Relaxed structures from a DFT study of the aqueous cleavage of the Hf-O bond of Hf(OH)3-OHf(OH)3 (a cluster model of HfO2) by H3PO4; 3 further explicit waters

They can include metastable forms and fragments. Learned potentials proposed many of the starting structures.

The reactants' complex (15 H, 2 Hf, 14 O and 1 P atoms, singlet), relaxed in B3LYP-D4 in a continuum of water:
32
pbc="F F F"
O 0.674 -2.643 -2.831
Hf -0.021 -1.272 -1.612
O -0.375 0.172 -3.005
O 1.755 -1.007 -0.583
O -0.76 0.161 -0.146
Hf -1.133 0.104 1.967
O -2.945 0.92 1.986
O -0.966 -0.105 3.937
O -0.06 2.04 1.937
O 0.288 2.63 -0.516
P 1.618 2.644 -1.26
O 1.339 2.172 -2.759
O 2.374 3.929 -1.295
O 2.582 1.538 -0.62
O -1.857 -1.927 1.588
O -1.527 -2.458 -0.856
O 0.951 -0.787 1.897
H 1.02 -3.348 -3.384
H -0.402 -0.073 -3.942
H 2.508 -1.571 -0.815
H -3.498 1.206 1.246
H -0.281 -0.394 4.553
H -0.416 2.768 2.47
H 0.145 2.399 1
H 0.674 1.419 -2.851
H -0.467 1.069 -0.42
H -2.738 -2.167 1.918
H -1.786 -2.229 0.598
H 2.235 0.598 -0.611
H -1.579 -3.387 -1.123
H 1.276 -1.446 2.528
H 1.374 -0.956 1.001

The products' complex (15 H, 2 Hf, 14 O and 1 P atoms, singlet), relaxed in B3LYP-D4 in a continuum of water:
32
pbc="F F F"
O -2.865 -0.335 0.58
Hf -1.501 0.898 1.869
O -2.831 1.135 3.329
O -1.666 2.217 0.287
O -0.434 -0.786 1.952
Hf 0.057 -0.606 -2.039
O 1.288 -2.21 -1.982
O 0.075 -0.431 -4.022
O -1.6 -1.546 -1.321
O 2.352 -0.377 1.251
P 2.393 0.789 0.169
O 2.082 2.08 1.002
O 3.704 0.903 -0.522
O 1.204 0.539 -0.793
O 2.705 -2.718 0.221
O -1.223 1.236 -2.024
O 0.053 2.088 2.535
H -3.656 0.09 0.214
H -2.99 0.493 4.036
H -1.233 3.079 0.375
H 1.312 -2.924 -2.634
H 1.248 2.071 1.618
H -2.409 -0.832 -0.184
H 2.542 -1.305 0.868
H 0.527 -0.754 1.787
H -0.309 0.307 -4.516
H 3.627 -2.878 -0.031
H 2.21 -2.593 -0.638
H -2.039 1.255 -2.547
H -1.427 1.664 -1.11
H -1.573 -2.502 -1.169
H 0.376 1.954 3.439

An intermediate (15 H, 2 Hf, 14 O and 1 P atoms, singlet), relaxed in B3LYP-D4 in a continuum of water:
32
pbc="F F F"
O -0.165 3.05 -0.121
Hf -2.063 1.777 -0.031
O -3.29 3.222 -0.645
O -3.303 0.152 0.271
O -1.108 0.694 -1.392
Hf -0.004 -0.949 -1.276
O 1.038 -2.88 -0.731
O -1.847 -1.857 -0.462
O -0.076 -1.618 -3.153
O 1.963 1.604 0.405
P 1.632 0.467 1.389
O 0.797 1.066 2.607
O 2.835 -0.235 1.964
O 0.685 -0.528 0.656
O 3.008 -2.743 0.999
O -1.603 1.872 1.984
O 1.84 0.191 -1.774
H -0.144 3.828 0.46
H -3.59 3.425 -1.542
H -3.92 0.075 1.013
H 1.25 -3.545 -1.403
H -1.805 -2.6 0.16
H 0.46 -2.161 -3.744
H 1.891 0.638 -2.634
H -2.503 -1.16 -0.098
H 1.788 -2.87 -0.052
H 2.913 -3.355 1.745
H 0.687 2.532 0.07
H -0.132 1.398 2.361
H -2.212 1.461 2.617
H 2.965 -1.828 1.399
H 2.013 0.874 -1.044

An intermediate (15 H, 2 Hf, 14 O and 1 P atoms, singlet), relaxed in B3LYP-D4 in a continuum of water:
32
pbc="F F F"
O 1.834 2.135 1.277
Hf 2.181 1.609 -0.6
O 3.234 3.089 -1.374
O 3.37 0.068 0.023
O 0.075 1.721 -1.007
Hf -1.329 0.089 -0.823
O -0.477 -0.716 -2.497
O -2.859 1.089 -1.562
O -1.788 1.063 1.182
O 2.041 -1.396 1.78
P 0.475 -1.101 1.892
O -0.132 -2.291 2.594
O 0.25 0.242 2.587
O -0.04 -0.973 0.419
O -2.278 -3.312 1.449
O -2.723 -1.548 -0.373
O 1.915 0.347 -2.462
H 1.283 1.554 1.855
H 3.72 3.794 -0.923
H 3.76 -0.546 -0.618
H -0.902 -0.635 -3.364
H 2.608 -0.299 -2.672
H -2.004 2.007 1.213
H 2.548 -0.818 1.128
H -0.312 2.574 -0.748
H -3.726 1.498 -1.472
H -2.985 -3.33 2.112
H -1.472 -2.947 1.925
H -2.582 -2.256 0.351
H -3.671 -1.476 -0.561
H -1.038 0.89 1.84
H 1.024 -0.124 -2.573
